Relaxed structures: Al0.125Ga0.875N/Al0.8125Ga0.1875N on GaN(0001)

Each layer is strained to the substrate's lattice, and an alloy is one quasirandom cell.

A superlattice of the two layers (Al23Ga25N48), relaxed in r2SCAN:
96
Lattice="6.364 0 0 -3.182 5.5114 0 0 0 30.3223" pbc="T T T"
N 1.551 0.936 0.664
N 4.813 0.939 0.672
N -0.003 3.632 0.651
N 3.185 3.679 0.653
Al 0.001 1.842 1.281
Ga 3.181 1.836 1.271
Ga -1.585 4.592 1.286
Ga 1.586 4.591 1.28
N 3.182 1.838 3.222
N 0.001 1.881 3.187
N -1.554 4.574 3.246
N 1.555 4.573 3.242
Ga 1.584 0.923 3.833
Ga 4.781 0.922 3.83
Al 0.001 3.668 3.832
Ga 3.182 3.677 3.842
N 0.001 3.671 5.735
N 1.589 0.92 5.791
N 4.775 0.919 5.789
N 3.182 3.674 5.8
Ga 0 1.843 6.408
Ga 3.183 1.834 6.417
Ga -1.583 4.59 6.406
Ga 1.583 4.59 6.406
N -0.001 1.839 8.365
N 3.182 1.834 8.381
N -1.586 4.593 8.371
N 1.586 4.593 8.371
Ga 1.586 0.919 9.002
Ga 4.777 0.919 9.005
Ga 0 3.671 9.003
Ga 3.182 3.676 8.992
N 1.552 0.938 10.971
N 4.81 0.937 10.975
N -0.001 3.633 10.965
N 3.181 3.677 10.953
Al 0 1.841 11.576
Ga 3.18 1.835 11.569
Ga -1.587 4.593 11.575
Ga 1.585 4.591 11.58
N 3.179 1.836 13.525
N 0.001 1.882 13.482
N -1.554 4.574 13.538
N 1.552 4.571 13.547
Ga 1.579 0.92 14.139
Ga 4.782 0.923 14.129
Al -0.005 3.666 14.136
Ga 3.184 3.678 14.138
N 1.551 0.898 16.107
N 4.811 0.939 16.086
N -0.039 3.648 16.05
N 3.216 3.695 16.092
Al 0 1.844 16.68
Ga 3.181 1.836 16.682
Al -1.584 4.59 16.674
Ga 1.581 4.588 16.674
N 0 1.841 18.582
N 3.183 1.837 18.636
N -1.587 4.591 18.578
N 1.589 4.592 18.635
Al 1.588 0.916 19.16
Al 4.778 0.922 19.172
Al -0.004 3.672 19.169
Al 3.188 3.677 19.169
N 1.59 0.918 21.052
N 4.775 0.921 21.062
N -0.002 3.673 21.061
N 3.185 3.674 21.06
Al 0.002 1.835 21.623
Al 3.181 1.837 21.627
Al -1.592 4.596 21.623
Al 1.593 4.593 21.62
N 0.003 1.797 23.508
N 3.179 1.836 23.529
N -1.625 4.615 23.508
N 1.624 4.611 23.512
Al 1.589 0.917 24.101
Al 4.775 0.92 24.089
Ga -0.003 3.673 24.104
Al 3.185 3.675 24.091
N 1.557 0.898 26.001
N 4.809 0.94 25.98
N 3.219 3.694 25.984
N -0.034 3.655 26.058
Al 0.002 1.831 26.602
Ga 3.183 1.836 26.603
Al -1.594 4.598 26.606
Ga 1.597 4.598 26.609
N 0 1.833 28.499
N -1.592 4.596 28.507
N 3.183 1.835 28.563
N 1.593 4.596 28.564
Al 1.582 0.917 29.091
Al 4.783 0.923 29.102
Al -0.005 3.668 29.079
Al 3.188 3.679 29.093

A superlattice of the two layers (Al24Ga24N48), relaxed in r2SCAN:
96
Lattice="6.364 0 0 -3.182 5.5114 0 0 0 30.3223" pbc="T T T"
N 3.181 1.837 0.623
N 0.001 1.878 0.643
N -1.555 4.572 0.644
N 1.555 4.571 0.64
Ga 1.591 0.918 1.259
Ga 4.773 0.917 1.256
Al 0 3.674 1.255
Ga 3.181 3.675 1.258
N 1.592 0.918 3.218
N 4.772 0.918 3.216
N 0 3.675 3.161
N 3.182 3.674 3.221
Ga 0 1.844 3.829
Ga 3.182 1.836 3.846
Ga -1.583 4.589 3.834
Ga 1.583 4.59 3.834
N 0 1.84 5.791
N 3.182 1.834 5.812
N -1.586 4.593 5.801
N 1.586 4.593 5.801
Ga 1.585 0.919 6.433
Ga 4.778 0.919 6.434
Ga 0 3.671 6.435
Ga 3.182 3.677 6.423
N 1.552 0.938 8.405
N 4.811 0.938 8.405
N 0 3.633 8.399
N 3.182 3.678 8.384
Al 0 1.841 9.01
Ga 3.182 1.836 8.999
Ga -1.587 4.592 9.011
Ga 1.587 4.592 9.011
N 0 1.88 10.92
N 3.182 1.838 10.955
N -1.556 4.574 10.977
N 1.556 4.574 10.977
Ga 1.583 0.922 11.567
Ga 4.78 0.922 11.567
Al 0 3.669 11.565
Ga 3.182 3.677 11.576
N 1.588 0.92 13.529
N 4.776 0.919 13.529
N 0 3.671 13.472
N 3.181 3.675 13.535
Ga -1.584 4.589 14.148
Ga 1.583 4.589 14.147
Ga 0 1.845 14.154
Ga 3.182 1.836 14.154
N -0.001 1.84 16.122
N 3.182 1.836 16.121
N -1.588 4.591 16.119
N 1.587 4.591 16.12
Al 1.592 0.919 16.673
Al 4.771 0.918 16.674
Al 0 3.675 16.683
Al 3.181 3.673 16.672
N 1.593 0.919 18.564
N 4.771 0.919 18.568
N 0 3.674 18.575
N 3.181 3.672 18.567
Al 0.001 1.833 19.13
Al 3.18 1.836 19.139
Al -1.594 4.595 19.13
Al 1.593 4.594 19.133
N 0.002 1.797 21.019
N 3.179 1.836 21.041
N -1.625 4.614 21.019
N 1.624 4.612 21.026
Al 1.589 0.917 21.611
Al 4.775 0.92 21.602
Ga -0.003 3.672 21.618
Al 3.185 3.675 21.602
N 1.556 0.898 23.516
N 4.809 0.94 23.496
N 3.219 3.694 23.496
N -0.034 3.654 23.575
Al 0.002 1.83 24.121
Ga 3.183 1.837 24.116
Al -1.596 4.597 24.12
Ga 1.599 4.597 24.124
N 0 1.832 26.023
N -1.595 4.595 26.022
N 3.183 1.837 26.079
N 1.595 4.595 26.081
Al 1.585 0.915 26.608
Al 4.78 0.921 26.619
Al -0.005 3.671 26.597
Al 3.188 3.679 26.619
N 1.587 0.915 28.503
N 4.778 0.919 28.51
N -0.003 3.672 28.492
N 3.185 3.678 28.509
Al 0.001 1.841 29.072
Al 3.182 1.837 29.058
Al -1.587 4.591 29.071
Al 1.587 4.59 29.064
